Relaxed structures: amorphous SiO2/HfO2 with an oxide layer of 75% Ti and 25% Zr

Each slab has the added oxide between SiO2 below and HfO2 above. Learned potentials melted, quenched and relaxed it. DFT then relaxed only its middle, for up to 12 steps.

A slab (Hf24O112Si24Ti6Zr2), relaxed in r2SCAN:
168
Lattice="10.5 0 0 0 10.5 0 0 0 29" pbc="T T F"
O 4.05 3.231 5.235
O 6.595 4.036 5.308
O 1.349 4.02 5.488
O 7.47 6.649 5.498
O 6.12 1.372 5.645
O 3.249 5.728 5.718
O 5.039 7.69 5.653
Si 5.555 2.891 5.82
O 9.084 4.483 5.907
O 6.96 9.418 5.855
Si 2.902 4.169 5.968
Si 7.578 5.099 6.072
Si 6.583 7.89 6.135
O 8.576 0.774 6.327
Si 0.034 3.964 6.472
Si 3.808 7.034 6.482
Si 7.029 0.372 6.581
O 2.605 8.134 6.592
O 0.534 10.145 6.824
O 0.008 2.388 6.86
Si 9.966 0.881 7.137
O 5.448 2.96 7.426
Si 1.488 8.949 7.478
O 2.979 3.756 7.559
O 6.995 5.216 7.607
O 0.316 5.029 7.664
O 6.71 7.757 7.759
O 4.504 6.445 7.856
O 0.514 7.755 8.034
O 6.599 0.377 8.205
Si 6.077 6.374 8.326
Si 4.164 3.02 8.383
O 2.411 9.719 8.563
O 9.461 0.794 8.666
Si 0.559 6.25 8.675
O 3.743 1.508 8.792
Si 7.955 0.424 9.315
O 2.061 6.297 9.29
Si 2.978 0.329 9.596
O 4.452 3.947 9.68
O 6.102 6.306 9.928
O 10.119 5.887 9.963
O 8.041 9.57 10.213
O 7.661 1.706 10.298
O 1.847 1.122 10.441
O 3.973 10.041 10.617
O 0.648 3.488 10.712
Si 2.141 6.904 10.793
O 3.68 7.267 10.986
O 1.287 8.256 11.056
Si 0.209 4.971 11.196
Si 5.166 6.715 11.174
Si 4.471 3.799 11.291
Si 1.647 2.408 11.408
O 6.23 0.166 11.714
Si 6.802 1.688 11.662
O 5.602 2.736 11.652
O 1.567 5.714 11.735
O 5.812 8.169 11.686
O 3.058 3.168 11.76
Si 4.978 9.641 11.802
O 4.901 5.269 11.955
Ti 8.098 9.011 12.042
O 9.797 9.553 12.29
O 9.607 4.886 12.354
O 8.405 7.252 12.481
Si 0.756 8.839 12.495
O 0.959 1.867 12.739
O 7.628 1.966 13.021
O 1.84 9.822 13.148
Si 8.736 5.88 13.291
O 4.431 9.706 13.309
O 7.312 5.126 13.529
O 0.632 7.618 13.528
O 7.364 9.554 13.734
Si 0.821 1.729 14.331
O 5.18 7.155 14.368
Ti 7.159 2.91 14.528
O 5.459 3.616 14.514
Ti 5.817 5.426 14.566
Ti 5.631 8.875 14.749
Ti 2.798 9.975 14.739
O 9.976 0.978 14.775
O 0.854 3.279 14.846
O 9.459 5.97 14.759
O 2.155 1.141 15.092
O 8.656 3.579 15.291
Zr 8.407 10.358 15.388
Zr 0.318 7.478 15.475
Ti 10.241 4.288 15.743
O 4.311 9.584 15.726
O 7.025 1.622 15.848
O 9.453 8.811 15.766
O 1.765 8.947 15.907
O 1.099 5.642 16.132
O 6.825 9.112 16.133
O 6.479 5.441 16.174
O 0.018 3.595 17.535
O 8.292 0.249 17.711
O 0.426 0.381 17.822
O 0.381 7.473 17.763
O 2.893 0.433 17.923
Hf 6.969 1.876 17.933
O 2.675 3.854 17.92
O 2.87 7.32 17.928
O 8.18 7.321 17.942
O 5.641 7.394 17.928
O 5.74 0.269 17.994
O 7.765 3.822 17.985
Hf 1.62 5.709 18.085
Hf 6.898 5.755 18.094
Hf 1.644 9.176 18.089
Hf 1.538 2.056 18.199
Hf 6.8 9.032 18.201
O 5.307 2.401 19.044
Hf 9.33 3.812 19.334
O 5.303 5.379 19.293
Hf 9.547 0.309 19.369
Hf 4.265 0.352 19.367
O 0.084 5.512 19.393
Hf 4.239 7.35 19.386
Hf 9.544 7.368 19.384
Hf 4.013 3.853 19.454
O 0.134 2.151 19.638
O 0.188 9.106 19.615
O 8.088 1.962 19.748
O 5.352 9.081 19.72
O 2.869 9.122 19.792
O 8.146 9.125 19.828
O 2.826 2.078 19.874
O 2.823 5.622 19.881
O 8.116 5.581 19.861
O 4.004 0.337 21.513
O 9.253 0.338 21.507
O 4.001 3.833 21.514
O 9.251 3.835 21.509
O 3.999 7.332 21.508
O 9.248 7.333 21.502
O 1.474 0.337 21.707
O 6.721 0.333 21.704
O 1.471 3.834 21.708
O 6.72 3.832 21.706
O 1.468 7.335 21.697
O 6.719 7.333 21.696
Hf 2.588 2.086 21.998
Hf 7.837 2.083 21.991
Hf 2.585 5.586 21.992
Hf 7.835 5.584 21.985
Hf 2.585 9.083 21.989
Hf 7.835 9.083 21.984
Hf 5.249 0.331 23.098
Hf 10.498 0.333 23.095
Hf 5.249 3.832 23.099
Hf 10.496 3.834 23.097
Hf 5.248 7.331 23.092
Hf 10.496 7.334 23.089
O 1.142 2.084 23.521
O 3.951 2.087 23.478
O 6.394 2.08 23.518
O 9.199 2.086 23.469
O 1.141 5.587 23.515
O 3.949 5.587 23.469
O 6.393 5.584 23.513
O 9.198 5.589 23.465
O 1.143 9.081 23.514
O 3.951 9.082 23.464
O 6.394 9.079 23.514
O 9.2 9.085 23.459

A slab (Hf24O112Si24Ti6Zr2), relaxed in r2SCAN:
168
Lattice="10.5 0 0 0 10.5 0 0 0 29" pbc="T T F"
O 5.556 5.339 5.259
O 2.915 6.08 5.286
O 3.831 10.454 5.299
O 4.749 7.971 5.38
O 6.627 9.704 5.403
O 1.243 9.675 5.534
O 7.293 3.114 5.811
Si 4.431 6.442 5.765
O 9.223 9.119 5.801
Si 5.069 9.499 5.838
O 1.045 4.351 5.92
O 0.517 7.113 5.918
Si 2.395 0.167 6.097
O 1.891 1.73 6.152
O 9.864 2.401 6.223
Si 1.555 5.878 6.176
Si 6.113 4.17 6.258
Si 0.204 8.68 6.31
Si 7.862 9.688 6.479
Si 0.844 2.901 6.656
O 4.822 3.277 6.73
Si 8.362 2.306 6.789
O 8.015 0.734 6.968
O 4.457 6.346 7.379
O 5.171 9.845 7.437
O 6.718 4.893 7.596
O 2.683 10.059 7.584
O 7.599 8.615 7.694
O 1.917 5.953 7.757
O 0.293 8.938 7.917
Si 4.509 2.993 8.31
O 8.348 3.036 8.26
O 0.941 3.118 8.27
Si 3.371 5.82 8.442
Si 4.021 10.445 8.419
O 3.85 1.557 8.509
Si 7.117 3.914 8.84
O 3.652 4.265 8.859
O 5.899 2.884 9.13
Si 7.498 8.603 9.287
Si 10.485 8.751 9.523
Si 0.69 3.434 9.836
O 3.537 6.633 9.779
O 8.972 8.239 9.797
O 7.074 10.119 9.772
O 6.399 7.569 9.925
O 4.46 10.048 9.96
O 0.257 4.984 10.107
O 0.945 7.592 10.114
O 7.328 4.739 10.185
O 10.152 2.285 10.333
O 0.115 10.158 10.363
O 1.963 3.183 10.831
Si 5.857 10.18 10.823
Si 0.698 6.265 11.049
Si 10.235 0.964 11.267
Si 3.67 6.031 11.28
O 4.796 4.816 11.358
Si 5.968 7.482 11.525
Si 6.443 4.789 11.558
O 2.141 5.836 11.758
O 6.186 9.01 11.937
O 5.92 0.811 12.004
O 4.43 7.261 11.988
O 8.849 0.953 12.09
O 10.085 6.7 12.11
O 6.8 6.26 12.175
O 1.154 1.17 12.271
Si 1.646 2.871 12.401
O 6.933 3.532 12.424
O 0.3 3.455 12.998
Ti 7.544 1.937 13.064
O 3.886 10.082 13.16
O 2.977 3.085 13.268
Si 5.375 0.08 13.5
Ti 2.155 0.042 13.642
Ti 9.732 7.041 13.92
O 9.03 8.712 14.135
O 5.58 1.567 14.214
O 1.039 9.367 14.165
O 8.462 5.746 14.262
O 0.652 5.781 14.295
O 8.486 2.436 14.363
O 6.29 9.698 14.464
Zr 9.807 4.091 14.694
Hf 4.176 2.834 14.868
O 2.637 1.108 15
O 5.444 4.248 15.275
O 5.68 7.212 15.501
Ti 10.011 9.389 15.625
Hf 6.952 5.55 15.805
O 10.387 7.529 15.888
O 2.779 7.767 15.914
Hf 1.55 6.178 16.017
Ti 6.815 8.701 15.984
O 0.635 3.941 16.132
O 0.168 0.56 16.168
O 8.508 4.333 16.369
O 8.381 9.791 16.47
O 7.899 7.212 16.616
O 3.454 2.767 16.742
Hf 1.9 1.42 16.948
O 3.31 5.482 16.895
Hf 4.188 7.344 17.143
O 5.677 8.966 17.422
O 5.808 5.694 17.663
O 0.546 5.923 17.765
O 10.467 9.131 17.84
O 5.81 2.412 17.892
Hf 4.551 4.042 18.025
Hf 9.867 3.952 18.023
Hf 9.456 7.335 18.042
O 0.476 2.205 18.063
O 2.453 10.478 18.089
Zr 9.557 0.661 18.184
O 8.505 2.56 18.626
O 8.627 5.512 18.734
O 2.765 7.581 18.758
O 7.758 0.294 19.019
O 7.93 7.918 19.212
Ti 6.75 2.043 19.324
O 3.192 4.416 19.343
Hf 1.464 9.208 19.304
Hf 6.43 9.336 19.382
Hf 1.766 5.752 19.48
Hf 6.849 5.999 19.45
O 0.125 0.237 19.805
O 5.895 4.108 19.753
O 0.322 4.344 19.779
O 0.306 7.501 19.819
O 5.47 7.517 19.818
O 5.488 0.586 19.867
O 1.498 2.314 21.48
O 6.748 2.314 21.478
O 1.499 5.815 21.482
O 6.749 5.816 21.48
O 1.502 9.309 21.485
O 6.75 9.312 21.481
O 4.221 2.322 21.674
O 9.471 2.313 21.672
O 4.22 5.825 21.676
O 9.472 5.817 21.676
O 4.221 9.32 21.675
O 9.473 9.314 21.675
Hf 0.087 0.565 21.963
Hf 5.337 0.57 21.961
Hf 0.086 4.066 21.963
Hf 5.336 4.073 21.962
Hf 0.09 7.566 21.967
Hf 5.339 7.572 21.964
Hf 2.751 2.321 23.064
Hf 7.999 2.314 23.062
Hf 2.751 5.821 23.068
Hf 8.002 5.815 23.065
Hf 2.754 9.319 23.069
Hf 8.002 9.314 23.065
O 1.456 0.571 23.437
O 6.704 0.569 23.436
O 1.455 4.071 23.438
O 6.705 4.069 23.436
O 1.46 7.565 23.443
O 6.71 7.566 23.438
O 3.897 0.572 23.486
O 9.146 0.564 23.487
O 3.897 4.072 23.488
O 9.146 4.063 23.486
O 3.903 7.573 23.495
O 9.151 7.566 23.493

A slab (Hf24O112Si24Ti6Zr2), relaxed in r2SCAN:
168
Lattice="10.5 0 0 0 10.5 0 0 0 29" pbc="T T F"
O 7.792 6.409 5.34
O 5.131 6.697 5.448
O 9.318 0.576 5.454
O 4.4 3.028 5.53
O 6.5 4.325 5.493
O 0.735 9.336 5.478
O 9.634 3.344 5.624
O 1.735 3.892 5.715
O 2.828 7.731 5.737
O 7.236 1.981 5.779
O 10.344 5.91 5.831
Si 6.416 5.857 5.915
Si 8.843 1.992 6.114
Si 5.953 2.95 6.095
O 9.013 8.357 6.094
Si 0.259 4.372 6.235
Si 9.833 9.723 6.19
Si 9.035 6.769 6.296
Si 2.049 9.017 6.335
Si 3.193 3.701 6.444
O 2.794 10.474 6.443
Si 3.943 6.858 6.551
O 3.531 5.275 6.925
O 6.294 5.914 7.544
O 3.059 2.506 7.566
O 9.304 1.963 7.683
O 5.747 2.725 7.684
Si 2.815 0.906 7.795
O 4.352 7.884 7.787
O 1.593 8.544 7.818
O 9.842 10.011 7.79
O 0.318 4.396 7.862
O 8.743 6.346 7.868
Si 10.226 0.905 8.517
O 1.346 0.961 8.486
Si 7.461 5.685 8.646
O 3.918 0.04 8.681
O 7.516 4.09 8.963
Si 4.207 8.941 9.017
Si 6.301 3.057 9.163
O 1.091 6.543 9.255
Si 0.446 5.07 9.351
Si 1.515 8.077 9.362
O 3.007 8.337 9.925
O 5.54 8.874 9.928
O 6.751 1.742 10.022
O 5.2 3.865 10.046
O 7.248 6.448 10.038
O 9.878 0.897 10.107
O 9.5 5.183 10.066
O 0.583 8.902 10.405
O 1.28 4.318 10.521
Si 8.438 5.898 11.013
Si 5.6 8.999 11.539
O 2 0.859 11.557
Si 6.587 1.402 11.607
Si 4.947 3.836 11.646
Zr 0.265 10.408 11.569
O 9.114 7.174 11.724
O 5.57 0.132 11.805
O 3.52 3.113 11.838
O 7.748 4.902 12.068
O 4.476 8.012 12.188
O 7 8.586 12.204
O 5.98 2.751 12.318
O 4.973 5.312 12.312
O 8.066 1.194 12.358
Ti 1.276 4.655 12.352
Si 2.612 1.986 12.552
O 2.531 6.045 12.691
Si 4.056 6.568 12.887
Si 8.348 8.034 12.85
O 1.364 2.929 13.029
O 10.22 5.054 13.1
O 9.376 9.266 13.156
O 1.031 10.363 13.774
O 3.358 1.275 13.868
Si 8.039 1.355 14.004
Zr 8.25 4.997 13.953
O 8.017 7.082 14.139
O 6.62 0.663 14.314
O 8.174 2.949 14.405
O 4.471 6.877 14.438
O 0.623 7.641 14.802
Ti 10.366 9.227 14.865
O 9.256 0.873 14.986
Ti 1.971 0.679 15.084
O 3.496 3.986 15.189
O 6.498 5.107 15.296
Ti 5.166 0.355 15.363
O 1.292 2.337 15.54
O 9.526 4.793 15.685
Hf 9.664 2.761 16.029
Hf 5.67 6.954 15.967
O 3.384 10.26 15.982
O 5.879 9.285 16.094
Hf 5.137 3.821 16.171
O 9.235 8.485 16.224
Hf 10.385 6.513 16.316
O 5.436 1.77 16.367
O 0.889 10.104 16.372
Ti 2.195 3.807 16.517
O 1.56 5.525 16.691
O 4.859 5.549 17.198
O 8.211 2.545 17.294
O 7.103 7.431 17.466
O 0.569 3.201 17.588
O 3.629 3.155 17.559
O 4.307 7.944 17.562
O 0.902 8.028 17.713
Hf 2.622 9.361 17.735
Ti 5.998 9.216 18.037
Hf 9.541 9.352 17.982
O 9.684 6.073 18.343
O 7.576 10.219 18.305
O 4.674 10.382 18.492
O 2.255 0.607 18.636
O 9.898 0.634 18.677
Hf 7.937 1.711 19.037
Hf 4.112 1.795 19.067
Hf 4.481 6.507 19.101
Hf 0.779 2.032 19.173
O 2.698 5.622 19.24
Hf 7.781 6.635 19.166
Hf 1.097 6.68 19.233
O 6.029 2.417 19.428
O 6.213 5.509 19.437
O 6.052 8.135 19.625
O 2.515 8.239 19.598
O 9.354 8.26 19.615
O 9.456 2.908 19.726
O 2.533 2.878 19.761
O 0.779 1.716 21.283
O 4.276 1.717 21.283
O 7.777 1.717 21.285
O 0.779 6.967 21.275
O 4.28 6.968 21.275
O 7.781 6.968 21.277
O 0.779 4.243 21.473
O 4.276 4.243 21.47
O 7.778 4.244 21.473
O 0.779 9.494 21.473
O 4.284 9.496 21.472
O 7.782 9.497 21.469
Hf 2.527 3.126 21.765
Hf 6.027 3.128 21.762
Hf 9.527 3.128 21.764
Hf 2.531 8.38 21.756
Hf 6.032 8.38 21.756
Hf 9.529 8.379 21.759
Hf 0.779 0.463 22.867
Hf 4.282 0.463 22.866
Hf 7.781 0.464 22.866
Hf 0.78 5.715 22.86
Hf 4.278 5.716 22.858
Hf 7.779 5.716 22.86
O 2.527 1.756 23.241
O 6.024 1.76 23.239
O 9.531 1.758 23.239
O 2.528 7.008 23.228
O 6.029 7.011 23.23
O 9.532 7.009 23.232
O 2.529 4.566 23.29
O 6.027 4.57 23.284
O 9.528 4.568 23.288
O 2.532 9.814 23.286
O 6.034 9.816 23.288
O 9.527 9.815 23.291

A slab (Hf24O112Si24Ti6Zr2), relaxed in r2SCAN:
168
Lattice="10.5 0 0 0 10.5 0 0 0 29" pbc="T T F"
O 3.676 7.601 5.244
O 3.082 10.198 5.377
O 2.122 2.226 5.54
O 2.661 4.949 5.534
O 5.307 5.463 5.459
O 0.123 4.007 5.735
Si 3.829 6.07 5.84
O 5.762 9.239 5.75
Si 4.127 9.036 5.923
O 0.396 0.261 5.968
O 7.866 4.524 5.992
O 7.292 7.121 5.984
O 8.358 9.813 6.047
Si 1.979 0.696 6.116
O 8.884 2.026 6.093
Si 1.704 3.715 6.097
Si 6.698 5.622 6.339
Si 9.169 3.607 6.417
Si 7.172 8.71 6.416
Si 9.377 0.523 6.545
O 3.804 6.419 7.423
O 4.008 9.13 7.539
O 2.336 0.606 7.711
O 1.901 3.538 7.699
O 6.119 5.39 7.891
O 9.402 3.874 8.003
O 7.287 8.563 8.05
O 9.405 0.626 8.172
O 8.967 6.445 8.286
Si 3.455 10.267 8.535
Si 4.685 5.792 8.614
Si 9.754 5.168 8.908
O 0.86 5.498 8.96
Si 8.414 7.812 8.961
O 4.608 0.813 9.057
Si 2 4.335 9.08
O 3.572 4.728 9.251
O 9.581 8.882 9.374
Si 9.565 0.006 9.63
O 2.681 9.492 9.766
O 5.021 6.755 9.875
O 1.37 3.34 10.205
O 0.406 0.73 10.26
O 7.788 7.204 10.366
O 8.217 0.336 10.453
O 9.355 5.097 10.478
Si 4.591 1.339 10.583
O 3.009 1.509 10.805
O 6.968 4.536 10.823
Si 1.437 1.878 10.856
O 5.192 2.802 10.878
Si 8.014 5.759 11.116
Si 2.291 8.955 11.253
O 5.6 0.325 11.379
Si 4.628 6.896 11.46
O 3.303 7.779 11.582
O 0.784 8.37 11.623
Si 7.215 0.454 11.725
Si 6.455 3.313 11.725
O 4.193 5.407 11.985
O 7.385 2.055 12.148
O 2.438 10.161 12.345
O 1.067 1.932 12.445
O 5.761 7.519 12.413
O 7.899 6.015 12.697
O 7.618 9.796 12.752
Si 1.385 0.555 13.214
O 6.024 4 13.2
Si 0.318 8.55 13.194
Si 4.447 4.595 13.337
O 0.041 10.17 13.409
O 3.527 3.262 13.486
Hf 7.342 7.968 13.534
O 9.551 7.748 13.788
O 1.611 8.254 14.144
Ti 7.504 4.864 14.538
O 9.191 4.544 14.605
O 4.345 5.51 14.642
O 2.098 0.779 14.67
O 4.98 1.247 14.855
Ti 3.468 2.139 14.912
O 6.32 8.966 15.038
O 1.194 5.456 15.194
O 7.717 6.562 15.203
Zr 9.883 6.23 15.593
Zr 1.883 9.23 15.828
O 7.482 0.833 15.917
Ti 5.813 10.41 15.866
O 6.98 3.929 16.035
Hf 2.892 5.486 16.031
O 10.366 2.408 16.188
O 3.421 3.379 16.243
O 3.813 9.814 16.305
O 0.075 10.235 16.412
Ti 9.207 1.036 16.471
O 0.406 7.75 16.535
O 2.989 7.38 16.711
O 9.594 5.152 17.502
O 5.173 2.098 17.846
Hf 0.221 3.329 17.917
Hf 6.792 3.354 17.875
O 1.998 4.744 17.874
O 5.774 9.915 17.863
O 2.026 2.156 17.982
O 8.721 2.402 17.969
O 5.059 4.629 17.969
O 5.627 7.447 18.024
O 8.628 7.642 17.995
Hf 3.936 8.662 18.02
O 8.716 10.242 18.029
Hf 10.328 8.883 18.097
O 1.897 9.535 18.096
Ti 3.606 3.199 18.348
Ti 7.103 8.482 18.632
Hf 8.992 6 19.313
O 0.281 7.181 19.347
Hf 1.877 0.683 19.422
O 7.252 4.689 19.447
Hf 5.344 5.966 19.424
O 3.527 7.064 19.414
Hf 5.388 0.761 19.459
O 0.141 1.901 19.487
Hf 1.861 5.932 19.513
Hf 8.797 0.999 19.576
O 6.991 1.948 19.695
O 3.637 1.866 19.763
O 3.782 9.821 19.807
O 3.572 4.508 19.936
O 0.094 4.616 19.872
O 7.152 7.154 19.916
O 0.081 9.924 19.919
O 7.109 9.839 19.975
O 1.883 0.461 21.558
O 5.383 0.464 21.553
O 8.874 0.464 21.555
O 1.885 5.713 21.563
O 5.387 5.716 21.565
O 8.876 5.714 21.567
O 1.887 3.184 21.752
O 5.384 3.187 21.757
O 8.883 3.188 21.755
O 1.886 8.434 21.754
O 5.389 8.434 21.758
O 8.885 8.434 21.754
Hf 0.136 4.301 22.044
Hf 3.636 4.301 22.045
Hf 7.134 4.304 22.048
Hf 0.135 9.549 22.04
Hf 3.638 9.548 22.038
Hf 7.136 9.55 22.038
Hf 1.885 1.712 23.142
Hf 5.384 1.71 23.141
Hf 8.882 1.713 23.141
Hf 1.887 6.964 23.146
Hf 5.387 6.963 23.151
Hf 8.885 6.964 23.15
O 0.128 0.416 23.511
O 3.637 0.414 23.511
O 7.13 0.417 23.513
O 0.137 5.667 23.518
O 3.636 5.666 23.52
O 7.133 5.667 23.529
O 0.136 2.857 23.564
O 3.633 2.856 23.571
O 7.133 2.859 23.571
O 0.136 8.11 23.569
O 3.636 8.109 23.569
O 7.138 8.112 23.573

A slab (Hf24O112Si24Ti6Zr2), relaxed in r2SCAN:
168
Lattice="10.5 0 0 0 10.5 0 0 0 29" pbc="T T F"
O 2.317 4.683 5.217
O 4.77 3.497 5.41
O 10.159 4.002 5.379
O 4.715 6.122 5.488
O 7.372 3.883 5.769
Si 3.841 4.795 5.809
O 1.594 2.268 5.991
Si 1.159 3.825 6.006
O 6.919 7.622 6.021
O 6.469 1.469 6.243
Si 6.066 3.047 6.294
Si 8.874 3.632 6.331
O 2.811 0.039 6.363
O 8.157 9.908 6.364
Si 5.41 7.195 6.498
O 8.982 2.022 6.624
O 4.389 8.449 6.566
O 9.612 7.793 6.778
Si 7.846 0.887 6.92
Si 8.081 8.376 6.905
Si 2.26 1.358 7.14
Si 3.17 9.232 7.256
O 3.602 4.779 7.409
O 1.856 8.238 7.423
O 1.033 4.197 7.592
O 8.996 4.578 7.654
O 5.712 3.369 7.865
Si 0.318 7.854 7.899
O 3.384 2.216 7.952
O 5.585 6.609 8.013
O 1.217 0.791 8.242
Si 4.162 3.597 8.351
O 7.768 0.681 8.506
Si 10.361 4.846 8.506
O 7.567 8.204 8.464
O 3.718 9.927 8.633
O 0.245 6.421 8.672
O 10.392 9.069 8.875
Si 7.438 9.687 9.256
Si 4.964 6.157 9.437
O 5.887 9.629 9.515
Si 0.702 10.413 9.525
O 4.335 4.63 9.642
O 4.03 7.496 9.765
Si 4.44 9.076 9.795
O 10.176 4.059 9.901
O 1.954 10.238 10.527
O 10.109 0.643 10.58
O 6.097 6.219 10.606
O 8.057 9.622 10.719
O 4.318 9.578 11.356
O 2.881 2.54 11.451
Hf 9.617 3.178 11.613
O 10.374 8.758 11.564
Si 9.346 10.017 11.589
Hf 2.884 0.638 12.042
O 2.815 5.154 12.117
O 8.219 1.89 12.196
Si 6.02 6.175 12.209
O 8.618 4.605 12.413
Si 2.345 3.628 12.523
O 2.001 7.553 12.53
O 4.679 7.285 12.566
O 0.749 3.498 12.672
O 5.551 4.771 12.818
Si 0.455 7.95 12.83
O 5.245 1.687 12.935
O 7.347 6.773 12.851
Si 4.754 9.01 12.859
Si 3.101 6.477 12.988
O 10.052 6.653 13.082
O 8.867 10.16 13.13
O 6.181 9.465 13.348
O 1.567 0.776 13.377
Si 8.652 5.897 13.358
Hf 7.147 0.904 13.586
O 3.513 9.671 13.612
Ti 5.139 3.257 13.789
O 3.17 3.308 13.936
O 0.389 8.916 14.108
O 3.45 6.252 14.485
O 6.908 2.737 14.68
O 8.515 5.587 14.931
Ti 9.291 9.523 15.107
Hf 1.91 10.17 15.081
O 7.778 8.197 15.23
O 7.909 0.206 15.336
O 5.372 0.271 15.522
O 4.968 3.604 15.701
O 2.345 8.359 15.72
Ti 6.262 9.228 15.795
O 0.061 0.277 15.888
O 2.972 1.093 16.074
O 5.014 7.949 16.109
Si 6.504 3.195 16.238
Zr 2.787 3.297 16.189
O 2.174 5.073 16.218
Ti 2.986 6.801 16.256
Ti 8.394 6.72 16.383
O 9.784 8.089 16.365
O 7.399 4.127 17.156
O 6.365 1.967 17.338
Zr 4.599 0.866 17.36
O 1.339 2.596 17.57
O 6.921 6.921 17.56
O 1.588 6.958 17.738
O 6.435 9.558 17.674
O 3.963 9.477 17.805
Hf 0.073 1.019 17.918
O 3.855 2.991 17.889
O 4.086 6.356 17.866
O 9.322 6.209 17.98
O 1.268 9.771 17.971
Ti 5.117 7.967 18.159
Hf 10.457 8.146 18.286
O 9.228 10.023 18.256
O 9.2 2.278 18.651
Hf 7.415 2.803 19.007
O 3.718 0.968 19.336
Hf 2.453 2.665 19.319
Hf 2.603 6.411 19.334
Hf 7.8 6.378 19.318
Hf 2.693 9.716 19.396
Hf 7.647 9.69 19.366
O 3.885 8.013 19.695
O 8.968 8.036 19.704
O 6.758 1.003 19.804
O 1.165 1.082 19.788
O 1.833 4.561 19.774
O 6.864 4.597 19.822
O 6.434 7.987 19.776
O 1.302 8.019 19.921
O 2.529 2.792 21.495
O 7.78 2.789 21.498
O 2.525 6.299 21.493
O 7.777 6.288 21.497
O 2.531 9.79 21.491
O 7.782 9.783 21.499
O 0.004 2.792 21.687
O 5.256 2.79 21.692
O 0 6.293 21.686
O 5.252 6.29 21.689
O 0.005 9.791 21.686
O 5.257 9.79 21.691
Hf 1.122 1.041 21.976
Hf 6.372 1.039 21.984
Hf 1.118 4.544 21.977
Hf 6.368 4.542 21.983
Hf 1.121 8.042 21.975
Hf 6.37 8.04 21.982
Hf 3.784 2.789 23.079
Hf 9.036 2.789 23.079
Hf 3.781 6.292 23.077
Hf 9.034 6.29 23.079
Hf 3.784 9.789 23.076
Hf 9.039 9.787 23.078
O 2.493 1.043 23.448
O 2.489 4.546 23.448
O 2.492 8.046 23.448
O 4.933 1.039 23.505
O 7.745 1.042 23.454
O 10.185 1.039 23.499
O 4.93 4.541 23.505
O 7.743 4.542 23.453
O 10.183 4.541 23.502
O 4.932 8.038 23.504
O 7.743 8.039 23.455
O 10.185 8.04 23.502
